Relaxed structures from a DFT study of the etch step (*O)SiF3 + HF(g) → *OH + SiF4(g) (HF breaking the last Si-O back bond; once the site has reacted with 2 HF) on amorphous SiO2 with 1.4 free OH per nm²

They can include metastable forms, forms that only their symmetry keeps from distorting, and reference structures, such as a clean host or a free molecule. Many lattices were held, and may come from another functional. Learned potentials proposed many of the starting structures, and made any amorphous part.

A slab (10 H, 57 O and 28 Si atoms), relaxed in r2SCAN+rVV10 with the first 34 atoms held:
95
Lattice="12.0481 0 0 -0.1842 12.0409 0 0 0 27.5" pbc="T T F"
H 6.495 8.504 6
H 1.397 2.37 6.221
H 5.891 4.253 6.189
H 11.44 11.547 6.235
O 0.269 11.591 6.618
O 0.771 2.226 6.933
O 8.161 3.645 7.092
H 10.633 4.226 7.212
Si 6.606 3.958 7.436
Si 6.571 8.685 7.449
Si 0.771 0.764 7.654
O 7.192 10.182 7.743
H 2.94 4.14 7.884
Si 9.444 3.98 8.027
O 5.941 2.668 8.148
O 7.549 7.546 8.092
O 5.076 8.57 8.086
O 2.237 0.405 8.21
O 6.488 5.182 8.481
O 9.145 0.083 8.704
O 11.695 0.874 8.784
O 9.067 5.368 8.81
O 3.884 10.753 8.875
O 9.703 2.679 8.951
Si 7.654 6.183 8.968
Si 7.948 10.878 9
Si 3.326 0.06 9.347
Si 10.2 1.178 9.301
Si 4.285 9.267 9.312
O 8.806 9.659 9.647
O 2.968 8.441 9.835
O 6.863 11.426 10.101
O 5.329 9.28 10.562
O 2.308 11.819 10.685
Si 2.934 4.278 9.357
O 2.966 5.876 9.489
O 4.484 1.151 9.654
Si 5.334 2.525 9.653
O 4.314 3.717 9.996
O 1.719 3.601 10.225
O 7.34 6.439 10.527
Si 2.848 7.027 10.591
O 6.52 2.672 10.77
O 10.336 1.03 10.882
Si 9.212 9.525 11.241
O 1.419 6.807 11.326
O 4.152 7.035 11.574
O 9.088 3.185 11.653
O 9.04 8.001 11.73
O 10.659 10.087 11.668
Si 7.076 11.547 11.679
Si 1.321 3.28 11.785
Si 7.626 2.536 11.938
O 11.759 3.061 11.887
Si 5.026 8.377 11.915
Si 10.388 2.221 11.98
Si 7.735 7.073 11.957
O 7.906 0.942 12.09
O 8.13 10.403 12.054
Si 2.055 0.264 12.186
O 2.083 1.909 12.257
O 6.457 7.919 12.508
O 0.349 11.858 12.537
O 5.769 11.516 12.616
O 1.708 4.598 12.693
Si 1.219 6.169 12.815
O 4.142 9.252 12.925
Si 11.394 10.665 13.01
O 8.178 5.986 13.074
H 7.708 5.156 13.228
O 2.878 11.605 13.263
O 10.169 1.458 13.367
O 7.21 3.094 13.415
O 11.78 6.209 13.452
O 0.292 9.462 13.547
O 2.039 7.265 13.722
Si 3.596 10.33 13.995
O 10.263 11.192 14.11
Si 9.281 0.34 14.212
Si 6.084 11.73 14.229
H 9.197 6.788 14.425
O 7.701 11.426 14.359
Si 1.301 8.549 14.451
O 6.073 1.208 14.763
Si 7.27 2.314 14.888
O 2.503 9.545 14.926
O 4.89 10.832 14.878
Si 11.331 6.659 14.978
O 9.843 7.273 14.967
O 8.663 1.531 15.218
O 0.316 7.828 15.524
O 11.49 5.313 15.87
O 7.046 3.397 16.055
H 6.238 3.914 16.064
H 11.047 5.278 16.72

A slab (10 H, 57 O and 28 Si atoms), relaxed in r2SCAN+rVV10 with the first 34 atoms held:
95
Lattice="12.0481 0 0 -0.1842 12.0409 0 0 0 27.5" pbc="T T F"
H 6.495 8.504 6
H 1.397 2.37 6.221
H 5.891 4.253 6.189
H 11.44 11.547 6.235
O 0.269 11.591 6.618
O 0.771 2.226 6.933
O 8.161 3.645 7.092
H 10.633 4.226 7.212
Si 6.606 3.958 7.436
Si 6.571 8.685 7.449
Si 0.771 0.764 7.654
O 7.192 10.182 7.743
H 2.94 4.14 7.884
Si 9.444 3.98 8.027
O 5.941 2.668 8.148
O 7.549 7.546 8.092
O 5.076 8.57 8.086
O 2.237 0.405 8.21
O 6.488 5.182 8.481
O 9.145 0.083 8.704
O 11.695 0.874 8.784
O 9.067 5.368 8.81
O 3.884 10.753 8.875
O 9.703 2.679 8.951
Si 7.654 6.183 8.968
Si 7.948 10.878 9
Si 3.326 0.06 9.347
Si 10.2 1.178 9.301
Si 4.285 9.267 9.312
O 8.806 9.659 9.647
O 2.968 8.441 9.835
O 6.863 11.426 10.101
O 5.329 9.28 10.562
O 2.308 11.819 10.685
Si 2.935 4.272 9.359
O 2.954 5.871 9.493
O 4.484 1.151 9.657
Si 5.342 2.524 9.66
O 4.316 3.715 9.996
O 1.719 3.593 10.231
O 7.344 6.465 10.52
Si 2.855 7.025 10.591
O 6.526 2.665 10.781
O 10.343 1.022 10.88
Si 9.22 9.528 11.232
O 1.428 6.811 11.338
O 4.165 7.027 11.565
O 9.09 3.169 11.7
O 9.053 8.014 11.748
O 10.677 10.084 11.652
Si 7.085 11.55 11.679
Si 1.316 3.267 11.787
O 11.757 3.04 11.906
Si 5.036 8.37 11.91
Si 10.383 2.197 11.993
Si 7.616 2.536 11.973
Si 7.743 7.068 11.961
O 7.924 0.934 12.084
O 8.153 10.416 12.051
Si 2.073 0.259 12.19
O 2.086 1.901 12.264
O 6.472 7.946 12.504
O 5.789 11.506 12.637
O 0.374 11.836 12.555
O 1.694 4.587 12.699
Si 1.224 6.158 12.817
O 4.125 9.235 12.91
O 8.091 5.902 13.007
Si 11.411 10.648 12.997
O 2.902 11.602 13.265
O 10.2 1.399 13.37
O 7.164 2.992 13.455
O 11.779 6.211 13.463
O 0.275 9.417 13.543
H 8.661 6.183 13.742
O 2.045 7.239 13.74
Si 3.607 10.314 13.988
O 10.272 11.13 14.115
Si 9.293 0.295 14.214
Si 6.104 11.684 14.255
Si 1.313 8.533 14.446
O 7.723 11.368 14.371
H 9.658 8.127 14.671
O 6.099 1.128 14.865
Si 7.281 2.259 14.922
O 9.794 7.203 14.904
O 2.497 9.543 14.917
O 4.907 10.771 14.879
Si 11.336 6.665 14.988
O 8.692 1.479 15.23
O 0.319 7.819 15.53
H 6.485 4.074 15.925
H 10.696 4.771 16.03
O 11.4 5.423 16.01
O 7.091 3.349 16.089

A slab (10 H, 57 O and 28 Si atoms), relaxed in r2SCAN+rVV10 with the first 34 atoms held:
95
Lattice="12.0481 0 0 -0.1842 12.0409 0 0 0 27.5" pbc="T T F"
H 6.495 8.504 6
H 1.397 2.37 6.221
H 5.891 4.253 6.189
H 11.44 11.547 6.235
O 0.269 11.591 6.618
O 0.771 2.226 6.933
O 8.161 3.645 7.092
H 10.633 4.226 7.212
Si 6.606 3.958 7.436
Si 6.571 8.685 7.449
Si 0.771 0.764 7.654
O 7.192 10.182 7.743
H 2.94 4.14 7.884
Si 9.444 3.98 8.027
O 5.941 2.668 8.148
O 7.549 7.546 8.092
O 5.076 8.57 8.086
O 2.237 0.405 8.21
O 6.488 5.182 8.481
O 9.145 0.083 8.704
O 11.695 0.874 8.784
O 9.067 5.368 8.81
O 3.884 10.753 8.875
O 9.703 2.679 8.951
Si 7.654 6.183 8.968
Si 7.948 10.878 9
Si 3.326 0.06 9.347
Si 10.2 1.178 9.301
Si 4.285 9.267 9.312
O 8.806 9.659 9.647
O 2.968 8.441 9.835
O 6.863 11.426 10.101
O 5.329 9.28 10.562
O 2.308 11.819 10.685
Si 2.931 4.277 9.362
O 2.953 5.874 9.497
O 4.484 1.151 9.656
Si 5.339 2.524 9.658
O 4.312 3.713 9.996
O 1.715 3.61 10.245
O 7.33 6.476 10.506
Si 2.85 7.029 10.596
O 6.523 2.664 10.781
O 10.332 1.029 10.881
Si 9.212 9.504 11.234
O 1.418 6.823 11.334
O 4.16 7.028 11.569
O 9.081 3.185 11.732
O 9.048 7.979 11.713
O 10.662 10.074 11.664
Si 7.086 11.536 11.679
Si 1.299 3.283 11.798
O 11.74 3.044 11.903
Si 5.044 8.363 11.912
Si 10.377 2.192 12.002
Si 7.606 2.512 11.973
Si 7.736 7.048 11.963
O 7.937 0.922 12.061
O 8.132 10.382 12.052
Si 2.068 0.268 12.188
O 2.075 1.914 12.267
O 6.47 7.91 12.524
O 0.362 11.851 12.537
O 5.794 11.522 12.642
O 1.625 4.612 12.716
H 8.699 5.211 12.785
Si 1.176 6.195 12.819
O 4.141 9.243 12.908
O 8.022 5.86 13.009
Si 11.419 10.649 12.99
O 2.895 11.605 13.263
O 10.193 1.385 13.371
O 11.719 6.321 13.425
O 7.174 2.973 13.459
O 0.316 9.442 13.526
O 2.036 7.244 13.741
Si 3.617 10.321 13.983
O 10.287 11.119 14.13
Si 9.304 0.285 14.234
Si 6.114 11.687 14.261
O 7.734 11.363 14.365
Si 1.33 8.548 14.452
O 9.817 7.757 14.748
H 9.869 8.718 14.763
O 6.118 1.124 14.886
Si 7.298 2.257 14.939
Si 11.183 6.896 14.881
O 2.521 9.547 14.923
O 4.912 10.778 14.879
O 8.703 1.465 15.249
O 0.319 7.859 15.526
H 6.686 4.199 15.806
O 10.911 5.568 15.758
O 7.085 3.369 16.078
H 10.304 5.622 16.5
